Relaxed structures: P63mc InN(0001)A on R-3m Bi2Se3(0001)

4 cells of InN(0001)A on 3 of Bi2Se3(0001), with [2-1-10] along [10-10]; the film is strained by +1.5% and +1.5% in the plane and −1.1% along its normal. The learned potential PET-MAD placed the film on the substrate, for up to three pairs of terminations. DFT then relaxed up to 6 Å on each side of the interface, with the rest of the substrate held and the rest of the film rigid, and the same atoms of each slab alone.

The strained slab of P63mc InN(0001)A alone (32 In and 32 N atoms), relaxed in r2SCAN+rVV10:
64
Lattice="0 7.1838 0 -6.2213 -3.5919 0 0 0 35.84" pbc="T T F"
N -4.699 1.621 7.085
In -3.757 -0.008 8.235
In -3.758 3.252 8.235
In -0.36 5.213 8.235
N -2.625 5.214 8.691
In -0.551 1.622 8.864
N -5.747 -0.195 9.146
N -2.602 1.622 9.146
N -5.748 3.438 9.146
In -2.625 5.215 11.006
In -5.722 -0.15 11.299
In -2.652 1.622 11.299
In -5.722 3.394 11.298
N -3.637 -0.216 11.859
N -0.551 1.622 11.879
N -3.638 3.46 11.859
N -0.6 5.214 11.859
In -3.662 -0.174 14.041
In -0.551 1.622 14.041
In -3.662 3.418 14.041
In -0.551 5.214 14.041
N -5.736 -0.174 14.695
N -2.625 1.622 14.695
N -5.736 3.418 14.695
N -2.625 5.214 14.695
In -5.736 -0.174 16.87
In -2.625 1.622 16.87
In -5.736 3.418 16.87
In -2.625 5.214 16.87
N -3.662 -0.174 17.525
N -0.551 1.622 17.525
N -3.662 3.418 17.525
N -0.551 5.214 17.525
In -3.662 -0.174 19.699
In -0.551 1.622 19.699
In -3.662 3.418 19.699
In -0.551 5.214 19.699
N -5.736 -0.174 20.353
N -2.625 1.622 20.353
N -5.736 3.418 20.353
N -2.625 5.214 20.353
In -5.736 -0.174 22.528
In -2.625 1.622 22.528
In -5.736 3.418 22.528
In -2.625 5.214 22.528
N -3.662 -0.174 23.183
N -0.551 1.622 23.183
N -3.662 3.418 23.183
N -0.551 5.214 23.183
In -0.552 5.211 25.333
In -3.651 -0.156 25.354
In -0.577 1.619 25.355
In -3.651 3.394 25.356
N -5.746 -0.16 25.994
N -2.627 1.618 25.964
N -5.746 3.399 25.994
N -2.607 5.212 25.995
In -5.616 -0.391 28.148
In -5.619 3.616 28.15
In -2.626 1.613 28.186
In -2.866 5.208 28.15
N -3.646 -0.15 28.715
N -0.588 1.613 28.709
N -3.645 3.378 28.705

The interface (18 Bi, 32 In, 32 N and 27 Se atoms), relaxed in r2SCAN+rVV10:
109
Lattice="0 7.1838 0 -6.2213 -3.5919 0 0 0 64.8" pbc="T T F"
Se -6.213 -3.585 6.627
Se -4.139 0.007 6.627
Se -2.066 3.599 6.627
Bi -4.141 -2.388 8.166
Bi -6.215 1.204 8.166
Bi -2.067 1.204 8.166
Se -6.216 -1.194 10.102
Se -2.069 -1.194 10.102
Se -4.143 2.398 10.102
Bi -4.148 0 12.021
Bi 0 0 12.021
Bi -2.074 3.592 12.021
Se -4.148 -2.395 13.58
Se -2.074 1.197 13.58
Se 0 4.789 13.58
Se -2.074 -1.197 16.327
Se -4.148 2.395 16.327
Se 0 2.395 16.327
Bi -4.148 0 17.885
Bi 0 0 17.885
Bi -2.074 3.592 17.885
Se -4.148 -2.395 19.821
Se -2.074 1.197 19.821
Se 0 4.789 19.821
Bi -2.074 -1.197 21.756
Bi -4.148 2.395 21.756
Bi 0 2.395 21.756
Se -4.148 0 23.315
Se 0 0 23.315
Se -2.074 3.592 23.315
Se -4.148 -2.395 26.062
Se -2.074 1.197 26.062
Se 0 4.789 26.062
Bi -2.074 -1.197 27.62
Bi -4.148 2.395 27.62
Bi 0 2.395 27.62
Se -4.169 0.032 29.579
Se -2.032 3.596 29.579
Se -0.017 7.148 29.58
Bi -4.148 4.78 31.436
Bi -6.211 1.198 31.466
Bi -2.077 1.199 31.457
Se -6.199 -1.239 33.015
Se -2.122 -1.196 33.015
Se -4.125 2.437 33.031
In -6.15 -2.271 35.823
In -2.925 -0.577 35.818
In -3.064 2.97 35.828
N -0.888 -0.482 36.235
N -4.003 1.158 36.235
N -1.023 3.041 36.239
N -4.048 4.83 36.215
In -4.079 1.207 38.385
In -0.943 3.08 38.387
In -0.892 6.611 38.384
In -4.046 4.83 38.481
N -6.123 -2.329 39.048
N -2.985 -0.568 39.048
N -3.029 3.019 39.048
N -6.118 1.239 39.086
In -6.119 -2.354 41.234
In -3.008 -0.558 41.234
In -6.119 1.238 41.234
In -3.008 3.034 41.234
N -4.045 1.239 41.888
N -0.934 3.034 41.888
N -4.045 4.83 41.888
N -0.934 6.626 41.888
In -4.045 1.238 44.063
In -0.934 3.034 44.063
In -4.045 4.83 44.063
In -0.934 6.626 44.063
N -6.118 -2.354 44.717
N -3.008 -0.558 44.717
N -6.118 1.238 44.717
N -3.008 3.034 44.717
In -6.119 -2.354 46.892
In -3.008 -0.558 46.892
In -6.119 1.238 46.892
In -3.008 3.034 46.892
N -4.045 1.239 47.546
N -0.934 3.034 47.546
N -4.045 4.83 47.546
N -0.934 6.626 47.546
In -4.045 1.238 49.721
In -0.934 3.034 49.721
In -4.045 4.83 49.721
In -0.934 6.626 49.721
N -6.118 -2.354 50.375
N -3.008 -0.558 50.375
N -6.118 1.238 50.375
N -3.008 3.034 50.375
In -6.12 1.237 52.533
In -6.117 -2.355 52.574
In -3.01 -0.562 52.574
In -3.011 3.035 52.574
N -4.059 1.237 53.139
N -0.928 3.045 53.139
N -4.046 4.829 53.141
N -0.928 6.613 53.14
In -4.031 1.234 55.342
In -0.945 3.017 55.342
In -0.942 6.635 55.343
In -4.047 4.826 55.384
N -6.117 -2.357 55.73
N -3.012 -0.564 55.731
N -3.012 3.032 55.732
N -6.12 1.234 55.996
In -6.114 1.231 58.183

The strained slab of P63mc InN(0001)A alone (32 In and 32 N atoms), relaxed in r2SCAN+rVV10:
64
Lattice="0 7.1838 0 -6.2213 -3.5919 0 0 0 35.84" pbc="T T F"
In -6.159 -2.352 6.781
In -2.979 -0.516 6.779
In -2.975 2.995 6.78
N -4.043 1.24 7.078
N -0.923 3.042 7.078
N -4.038 4.831 7.074
N -0.926 6.624 7.078
In -4.083 1.239 9.242
In -0.904 3.074 9.242
In -0.905 6.587 9.242
In -4.037 4.831 9.361
N -6.117 -2.353 9.902
N -2.998 -0.552 9.902
N -2.998 3.03 9.902
N -6.112 1.239 9.951
In -6.111 -2.353 12.094
In -3 -0.557 12.094
In -6.111 1.239 12.094
In -3 3.035 12.094
N -4.037 1.239 12.748
N -0.926 3.035 12.748
N -4.037 4.831 12.748
N -0.926 6.627 12.748
In -4.037 1.239 14.923
In -0.926 3.035 14.923
In -4.037 4.831 14.923
In -0.926 6.627 14.923
N -6.111 -2.353 15.577
N -3 -0.557 15.577
N -6.111 1.239 15.577
N -3 3.035 15.577
In -6.111 -2.353 17.752
In -3 -0.557 17.752
In -6.111 1.239 17.752
In -3 3.035 17.752
N -4.037 1.239 18.406
N -0.926 3.035 18.406
N -4.037 4.831 18.406
N -0.926 6.627 18.406
In -4.037 1.239 20.581
In -0.926 3.035 20.581
In -4.037 4.831 20.581
In -0.926 6.627 20.581
N -6.111 -2.353 21.235
N -3 -0.557 21.235
N -6.111 1.239 21.235
N -3 3.035 21.235
In -6.109 -2.355 23.434
In -3.002 -0.562 23.434
In -6.112 1.237 23.393
In -3.003 3.036 23.433
N -4.052 1.237 23.999
N -0.921 3.045 23.999
N -4.039 4.83 24.001
N -0.92 6.614 24
In -4.023 1.235 26.201
In -0.937 3.018 26.201
In -4.04 4.826 26.244
In -0.935 6.636 26.203
N -6.109 -2.356 26.59
N -3.005 -0.564 26.591
N -3.005 3.032 26.592
N -6.112 1.234 26.856
In -6.106 1.231 29.043
